Computed properties of Sc2GaZr3N6 (C2/m)

Sc2GaZr3N6 was derived from ScZrN2 (P4/mmm; itself a constructed crystal) by replacing 33.3% of the Sc by Ga in an ordered pattern.

r2SCAN: meta-GGA DFT (our DFT code), gave the structure
HSE06: hybrid DFT (our DFT code), relaxed for itself
PBEsol: plane-wave DFT (our DFT code), relaxed for itself

Computing times, on virtual CPUs of a shared AMD EPYC server
Method | k-points | One run
r2SCAN (our DFT code) | 7×7×5 | 63 s on 1 CPU
PBEsol (our DFT code) | 7×7×5 | 52 s on 1 CPU
rSCAN (VASP) | 7×7×5 | not given
HSE06 (our DFT code) | 7×7×5 | 47 s on 6 CPUs
One run is the wall time to compute the 12-atom cell from scratch, at fixed geometry with those k-points, plus any analysis of its bands, orbitals and charges, which differs between methods.

HSE06 tends to make a metal's bands too wide and its moments too large, so a GGA is often nearer to measurement. The density of states is a broadened average over interpolated bands, and can be 20% or more from the value at the Fermi level itself.

Formation energy (eV/atom): r2SCAN gives −1.685, HSE06 gives −1.581, PBEsol gives −1.640
Volume per atom (Å³): r2SCAN gives 11.52, HSE06 gives 11.37, PBEsol gives 11.31
Bulk modulus (GPa): PBEsol gives 233
Density of states within 0.4 eV of E_F (states/eV per atom): r2SCAN gives 0.23, HSE06 gives 0.19, PBEsol gives 0.24

It has no band gap in r2SCAN, and the states at the Fermi level are mainly Zr d and Sc d. It has none in HSE06 either.

At 0 K, r2SCAN finds it unstable, with imaginary vibration at the zone centre (down to 43i cm⁻¹), though PBEsol finds no imaginary vibration at the zone centre. Its r2SCAN energy of mixing from ScZrN2 and GaZrN2 in the P4/mmm structure is +18 meV/atom.

The crystal is monoclinic (C2/m). Its primitive cell in extended XYZ format, in Å:
12
Lattice="3.2006 -3.2006 0 -3.2027 -0.0021 -4.5107 3.1883 3.1883 -4.499" pbc="T T T"
N 3.191 -0.009 -6.823
N -0.005 -0.005 -2.187
N 3.194 -0.006 -2.25
N 1.558 -1.643 -4.496
N 1.629 1.629 -4.514
N 1.6 -1.6 0
Ga 0 0 0
Sc -0.019 -0.019 -4.527
Sc 3.205 0.004 -4.483
Zr 1.607 -1.594 -2.258
Zr 1.594 1.594 -2.25
Zr 1.579 1.579 -6.752